Relaxed crystal structures

RbPaO3 (R-3), relaxed in r2SCAN:
{"group": "R-3", "cell": {"a": 6.107, "c": 18.664}, "sites": [["Rb", "6c", 0, 0, 0.3651], ["Pa", "6c", 0, 0, 0.1614], ["O", "18f", 0.3221, 0.0634, 0.2284]]}

RbPaO3 (R-3m), relaxed in r2SCAN:
{"group": "R-3m", "cell": {"a": 6.43, "c": 25.695}, "sites": [["Rb", "3a", 0, 0, 0], ["Rb", "6c", 0, 0, 0.2196], ["Pa", "3b", 0, 0, 0.5], ["Pa", "6c", 0, 0, 0.3773], ["O", "9e", 0.5, 0, 0], ["O", "18h", 0.1965, 0.8035, 0.1057]]}
